Relaxed structures from a DFT study of these cases:
- Ni on Si's site in MoSi2 (I4/mmm)
- Ni on Mo's site in MoSi2 (I4/mmm)

They can include metastable forms and reference structures, such as a clean host or a free molecule. Learned potentials proposed many of the starting structures, and made any amorphous part.

A periodic cell (Mo74NiSi150), relaxed in r2SCAN:
225
Lattice="-16.0086 0 0 0 16.0086 0 -8.0043 8.0043 -11.7282" pbc="T T T"
Si -22.427 9.59 -10.462
Si -9.59 9.59 -10.462
Si -22.427 22.427 -10.462
Si -9.59 22.427 -10.462
Si -19.208 9.61 -10.437
Si -16.009 9.605 -10.441
Si -12.809 9.61 -10.437
Si -22.407 12.809 -10.437
Si -19.21 12.807 -10.443
Si -16.009 12.807 -10.44
Si -12.807 12.807 -10.443
Si -9.61 12.809 -10.437
Si -22.412 16.009 -10.441
Si -19.21 16.009 -10.44
Si -16.009 16.009 -10.44
Si -12.807 16.009 -10.44
Si -9.605 16.009 -10.441
Si -22.407 19.208 -10.437
Si -19.21 19.21 -10.443
Si -16.009 19.21 -10.44
Si -12.807 19.21 -10.443
Si -9.61 19.208 -10.437
Si -19.208 22.407 -10.437
Si -16.009 22.412 -10.441
Si -12.809 22.407 -10.437
Si -20.807 8.004 -9.119
Si -17.61 8.004 -9.106
Si -14.407 8.004 -9.106
Si -11.21 8.004 -9.119
Si -8.004 8.004 -9.089
Si -20.814 11.203 -9.109
Si -17.609 11.207 -9.107
Si -14.408 11.207 -9.107
Si -11.203 11.203 -9.109
Si -8.004 11.21 -9.119
Si -20.811 14.408 -9.107
Si -17.61 14.407 -9.106
Si -14.407 14.407 -9.106
Si -11.207 14.408 -9.107
Si -8.004 14.407 -9.106
Si -20.811 17.609 -9.107
Si -17.61 17.61 -9.106
Si -14.407 17.61 -9.106
Si -11.207 17.609 -9.107
Si -8.004 17.61 -9.106
Si -20.814 20.814 -9.109
Si -17.609 20.811 -9.107
Si -14.408 20.811 -9.107
Si -11.203 20.814 -9.109
Si -8.004 20.807 -9.119
Mo -19.211 6.403 -7.818
Mo -16.009 6.403 -7.819
Mo -12.806 6.403 -7.818
Mo -9.599 6.41 -7.834
Mo -6.41 6.41 -7.834
Mo -19.211 9.606 -7.818
Mo -16.009 9.605 -7.819
Mo -12.806 9.606 -7.818
Mo -9.599 9.599 -7.834
Mo -6.41 9.599 -7.834
Mo -19.212 12.805 -7.821
Mo -16.009 12.809 -7.816
Mo -12.805 12.805 -7.821
Mo -9.606 12.806 -7.818
Mo -6.403 12.806 -7.818
Mo -19.208 16.009 -7.816
Mo -16.009 16.009 -7.812
Mo -12.809 16.009 -7.816
Mo -9.605 16.009 -7.819
Mo -6.403 16.009 -7.819
Mo -19.212 19.212 -7.821
Mo -16.009 19.208 -7.816
Mo -12.805 19.212 -7.821
Mo -9.606 19.211 -7.818
Mo -6.403 19.211 -7.818
Si -17.611 4.802 -6.531
Si -14.407 4.802 -6.531
Si -11.204 4.804 -6.533
Si -8.004 4.801 -6.533
Si -4.804 4.804 -6.533
Si -17.61 8.004 -6.531
Si -14.407 8.004 -6.531
Si -11.208 8.004 -6.533
Si -8.004 8.004 -6.531
Si -4.801 8.004 -6.533
Si -17.611 11.206 -6.531
Si -14.407 11.206 -6.531
Si -11.204 11.204 -6.533
Si -8.004 11.208 -6.533
Si -4.804 11.204 -6.533
Si -17.61 14.407 -6.528
Si -14.407 14.407 -6.528
Si -11.206 14.407 -6.531
Si -8.004 14.407 -6.531
Si -4.802 14.407 -6.531
Si -17.61 17.61 -6.528
Si -14.407 17.61 -6.528
Si -11.206 17.611 -6.531
Si -8.004 17.61 -6.531
Si -4.802 17.611 -6.531
Si -19.211 6.402 -5.198
Si -16.009 6.403 -5.197
Si -12.807 6.402 -5.198
Si -9.606 6.402 -5.2
Si -6.402 6.402 -5.2
Si -19.211 9.606 -5.198
Si -16.009 9.605 -5.197
Si -12.807 9.606 -5.198
Si -9.606 9.606 -5.2
Si -6.402 9.606 -5.2
Si -19.209 12.809 -5.195
Si -16.009 12.805 -5.195
Si -12.809 12.809 -5.195
Si -9.606 12.807 -5.198
Si -6.402 12.807 -5.198
Si -19.212 16.009 -5.195
Si -16.009 16.009 -5.198
Si -12.805 16.009 -5.195
Si -9.605 16.009 -5.197
Si -6.403 16.009 -5.197
Si -19.209 19.209 -5.195
Si -16.009 19.212 -5.195
Si -12.809 19.209 -5.195
Si -9.606 19.211 -5.198
Si -6.402 19.211 -5.198
Mo -17.61 4.802 -3.911
Mo -14.407 4.802 -3.911
Mo -11.208 4.801 -3.907
Mo -8.004 4.804 -3.912
Mo -4.801 4.801 -3.907
Mo -17.61 8.004 -3.909
Mo -14.408 8.004 -3.909
Mo -11.204 8.004 -3.912
Mo -8.004 8.004 -3.916
Mo -4.804 8.004 -3.912
Mo -17.61 11.207 -3.911
Mo -14.407 11.207 -3.911
Mo -11.208 11.208 -3.907
Mo -8.004 11.204 -3.912
Mo -4.801 11.208 -3.907
Mo -17.603 14.414 -3.894
Mo -14.414 14.414 -3.894
Mo -11.207 14.407 -3.911
Mo -8.004 14.408 -3.909
Mo -4.802 14.407 -3.911
Mo -17.603 17.603 -3.894
Mo -14.414 17.603 -3.894
Mo -11.207 17.61 -3.911
Mo -8.004 17.61 -3.909
Mo -4.802 17.61 -3.911
Si -16.009 3.206 -2.609
Si -12.81 3.199 -2.619
Si -9.604 3.202 -2.621
Si -6.404 3.202 -2.621
Si -3.199 3.199 -2.619
Si -16.009 6.403 -2.622
Si -12.806 6.404 -2.621
Si -9.605 6.403 -2.622
Si -6.403 6.403 -2.622
Si -3.202 6.404 -2.621
Si -16.009 9.606 -2.622
Si -12.806 9.604 -2.621
Si -9.605 9.605 -2.622
Si -6.403 9.605 -2.622
Si -3.202 9.604 -2.621
Si -16.009 12.803 -2.609
Si -12.81 12.81 -2.619
Si -9.604 12.806 -2.621
Si -6.404 12.806 -2.621
Si -3.199 12.81 -2.619
Si -16.009 16.009 -2.639
Si -12.803 16.009 -2.609
Si -9.606 16.009 -2.622
Si -6.403 16.009 -2.622
Si -3.206 16.009 -2.609
Si -14.423 1.586 -1.266
Si -11.204 1.606 -1.291
Si -8.004 1.6 -1.287
Si -4.804 1.606 -1.291
Si -1.586 1.586 -1.266
Si -14.403 4.804 -1.291
Si -11.206 4.802 -1.285
Si -8.004 4.803 -1.288
Si -4.802 4.802 -1.285
Si -1.606 4.804 -1.291
Si -14.408 8.004 -1.287
Si -11.206 8.004 -1.288
Si -8.004 8.004 -1.289
Si -4.803 8.004 -1.288
Si -1.6 8.004 -1.287
Si -14.403 11.204 -1.291
Si -11.206 11.206 -1.285
Si -8.004 11.206 -1.288
Si -4.802 11.206 -1.285
Si -1.606 11.204 -1.291
Si -14.423 14.423 -1.266
Si -11.204 14.403 -1.291
Si -8.004 14.408 -1.287
Si -4.804 14.403 -1.291
Si -1.586 14.423 -1.266
Mo -12.791 0 0
Mo -9.613 0 0
Mo -6.396 0 0
Mo -3.218 0 0
Ni 0 0 0
Mo -12.809 3.2 0
Mo -9.603 3.202 0
Mo -6.405 3.202 0
Mo -3.2 3.2 0
Mo 0 3.218 0
Mo -12.806 6.405 0
Mo -9.604 6.404 0
Mo -6.404 6.404 0
Mo -3.202 6.405 0
Mo 0 6.396 0
Mo -12.806 9.603 0
Mo -9.604 9.604 0
Mo -6.404 9.604 0
Mo -3.202 9.603 0
Mo 0 9.613 0
Mo -12.809 12.809 0
Mo -9.603 12.806 0
Mo -6.405 12.806 0
Mo -3.2 12.809 0
Mo 0 12.791 0

A periodic cell (Mo75NiSi149, net moment 0.8 μB), relaxed in r2SCAN:
225
Lattice="-16.0086 0 0 0 16.0086 0 -8.0043 8.0043 -11.7282" pbc="T T T"
Mo -23.978 8.039 -11.698
Mo -20.805 8.005 -11.725
Mo -14.414 8.005 -11.725
Mo -11.241 8.039 -11.698
Mo -11.206 11.212 -11.725
Mo -8.004 11.212 -11.725
Mo -11.206 17.603 -11.725
Mo -8.004 17.603 -11.725
Mo -23.978 20.776 -11.698
Mo -20.805 20.811 -11.725
Mo -14.414 20.811 -11.725
Mo -11.241 20.776 -11.698
Si -9.605 22.412 -10.568
Si -22.412 9.605 -10.435
Si -19.212 9.603 -10.44
Si -16.006 9.603 -10.44
Si -12.806 9.605 -10.435
Si -9.605 9.601 -10.435
Si -22.414 12.805 -10.44
Si -19.212 12.805 -10.442
Si -16.007 12.805 -10.442
Si -12.805 12.805 -10.44
Si -9.605 12.804 -10.439
Si -22.414 16.011 -10.44
Si -19.212 16.01 -10.442
Si -16.007 16.01 -10.442
Si -12.805 16.011 -10.44
Si -9.605 16.011 -10.439
Si -22.412 19.211 -10.435
Si -19.212 19.212 -10.44
Si -16.006 19.212 -10.44
Si -12.806 19.211 -10.435
Si -9.605 19.215 -10.435
Si -22.417 22.412 -10.435
Si -19.213 22.412 -10.439
Si -16.006 22.412 -10.439
Si -12.802 22.412 -10.435
Si -20.813 8.004 -9.105
Si -17.609 8.004 -9.107
Si -14.406 8.004 -9.105
Si -11.197 7.995 -9.112
Si -8.014 7.995 -9.112
Si -20.813 11.205 -9.108
Si -17.609 11.205 -9.109
Si -14.406 11.205 -9.108
Si -11.206 11.204 -9.105
Si -8.004 11.204 -9.105
Si -20.812 14.408 -9.109
Si -17.609 14.408 -9.111
Si -14.407 14.408 -9.109
Si -11.206 14.408 -9.107
Si -8.004 14.408 -9.107
Si -20.813 17.611 -9.108
Si -17.609 17.61 -9.109
Si -14.406 17.611 -9.108
Si -11.206 17.611 -9.105
Si -8.004 17.611 -9.105
Si -20.813 20.811 -9.105
Si -17.609 20.811 -9.107
Si -14.406 20.811 -9.105
Si -11.197 20.821 -9.112
Si -8.014 20.821 -9.112
Mo -19.209 6.403 -7.817
Mo -16.01 6.403 -7.817
Mo -12.81 6.403 -7.811
Mo -9.605 6.403 -7.82
Mo -6.401 6.403 -7.811
Mo -19.209 9.604 -7.82
Mo -16.01 9.604 -7.82
Mo -12.809 9.608 -7.812
Mo -9.605 9.608 -7.811
Mo -6.401 9.608 -7.812
Mo -19.215 12.802 -7.831
Mo -16.004 12.802 -7.831
Mo -12.806 12.808 -7.82
Mo -9.605 12.808 -7.817
Mo -6.404 12.808 -7.82
Mo -19.215 16.013 -7.831
Mo -16.004 16.013 -7.831
Mo -12.806 16.007 -7.82
Mo -9.605 16.007 -7.817
Mo -6.404 16.007 -7.82
Mo -19.209 19.211 -7.82
Mo -16.01 19.211 -7.82
Mo -12.809 19.208 -7.812
Mo -9.605 19.208 -7.811
Mo -6.401 19.208 -7.812
Si -17.609 4.8 -6.528
Si -14.408 4.802 -6.528
Si -11.207 4.801 -6.53
Si -8.003 4.801 -6.53
Si -4.802 4.802 -6.528
Si -17.609 8.006 -6.528
Si -14.408 8.005 -6.528
Si -11.207 8.005 -6.53
Si -8.003 8.005 -6.53
Si -4.802 8.005 -6.528
Si -17.609 11.21 -6.53
Si -14.41 11.208 -6.529
Si -11.207 11.206 -6.528
Si -8.003 11.206 -6.528
Si -4.801 11.208 -6.529
Si -17.609 14.408 -6.547
Si -14.412 14.408 -6.53
Si -11.208 14.408 -6.528
Si -8.002 14.408 -6.528
Si -4.799 14.408 -6.53
Si -17.609 17.606 -6.53
Si -14.41 17.607 -6.529
Si -11.207 17.609 -6.528
Si -8.003 17.609 -6.528
Si -4.801 17.607 -6.529
Si -19.209 6.403 -5.196
Si -16.01 6.403 -5.196
Si -12.809 6.403 -5.196
Si -9.605 6.403 -5.202
Si -6.401 6.403 -5.196
Si -19.209 9.611 -5.195
Si -16.01 9.611 -5.195
Si -12.816 9.614 -5.193
Si -9.605 9.607 -5.196
Si -6.394 9.614 -5.193
Si -19.213 12.804 -5.197
Si -16.006 12.804 -5.197
Si -12.813 12.809 -5.195
Si -9.605 12.809 -5.196
Si -6.397 12.809 -5.195
Si -19.213 16.011 -5.197
Si -16.006 16.011 -5.197
Si -12.813 16.007 -5.195
Si -9.605 16.007 -5.196
Si -6.397 16.007 -5.195
Si -19.209 19.204 -5.195
Si -16.01 19.204 -5.195
Si -12.816 19.201 -5.193
Si -9.605 19.208 -5.196
Si -6.394 19.201 -5.193
Mo -17.609 14.408 -4.021
Mo -17.609 4.804 -3.909
Mo -14.41 4.803 -3.908
Mo -11.207 4.802 -3.908
Mo -8.004 4.802 -3.908
Mo -4.8 4.803 -3.908
Mo -17.609 8.003 -3.909
Mo -14.41 8.004 -3.908
Mo -11.207 8.005 -3.908
Mo -8.004 8.005 -3.908
Mo -4.8 8.004 -3.908
Mo -17.609 11.199 -3.913
Mo -14.409 11.207 -3.912
Mo -11.205 11.208 -3.908
Mo -8.005 11.208 -3.908
Mo -4.801 11.207 -3.912
Mo -14.401 14.408 -3.913
Mo -11.204 14.408 -3.909
Mo -8.006 14.408 -3.909
Mo -4.809 14.408 -3.913
Mo -17.609 17.616 -3.913
Mo -14.409 17.608 -3.912
Mo -11.205 17.607 -3.908
Mo -8.005 17.607 -3.908
Mo -4.801 17.608 -3.912
Si -16.014 3.186 -2.618
Si -12.812 3.197 -2.62
Si -9.605 3.199 -2.62
Si -6.399 3.197 -2.62
Si -3.196 3.186 -2.618
Si -16.011 6.403 -2.619
Si -12.81 6.403 -2.62
Si -9.605 6.403 -2.622
Si -6.4 6.403 -2.62
Si -3.2 6.403 -2.619
Si -16.014 9.62 -2.618
Si -12.812 9.61 -2.62
Si -9.605 9.608 -2.62
Si -6.399 9.61 -2.62
Si -3.196 9.62 -2.618
Si -12.822 12.812 -2.618
Si -9.605 12.809 -2.619
Si -6.388 12.812 -2.618
Si -16.11 12.909 -2.575
Si -3.1 12.909 -2.575
Si -16.11 15.907 -2.575
Si -3.1 15.907 -2.575
Si -12.822 16.003 -2.618
Si -9.605 16.007 -2.619
Si -6.388 16.003 -2.618
Ni -1.601 14.408 -1.363
Si -14.422 1.586 -1.296
Si -11.21 1.597 -1.289
Si -8 1.597 -1.289
Si -4.788 1.586 -1.296
Si -1.601 1.566 -1.281
Si -14.412 4.798 -1.289
Si -11.208 4.801 -1.29
Si -8.003 4.801 -1.29
Si -4.798 4.798 -1.289
Si -1.601 4.796 -1.289
Si -14.412 8.009 -1.289
Si -11.208 8.006 -1.29
Si -8.003 8.006 -1.29
Si -4.798 8.009 -1.289
Si -1.601 8.011 -1.289
Si -14.422 11.221 -1.296
Si -11.21 11.21 -1.289
Si -8 11.21 -1.289
Si -4.788 11.221 -1.296
Si -1.601 11.241 -1.281
Si -14.443 14.408 -1.281
Si -11.213 14.408 -1.289
Si -7.998 14.408 -1.289
Si -4.767 14.408 -1.281
Mo -9.605 0 0.001
Mo -12.807 3.201 -0.001
Mo -9.605 3.201 -0.002
Mo -6.403 3.201 -0.001
Mo -12.808 6.403 -0.002
Mo -9.605 6.403 -0.004
Mo -6.402 6.403 -0.002
Mo -3.201 6.403 0.001
Mo 0 6.403 0.001
Mo -12.807 9.605 -0.001
Mo -9.605 9.606 -0.002
Mo -6.403 9.605 -0.001
Mo -9.605 12.807 0.001
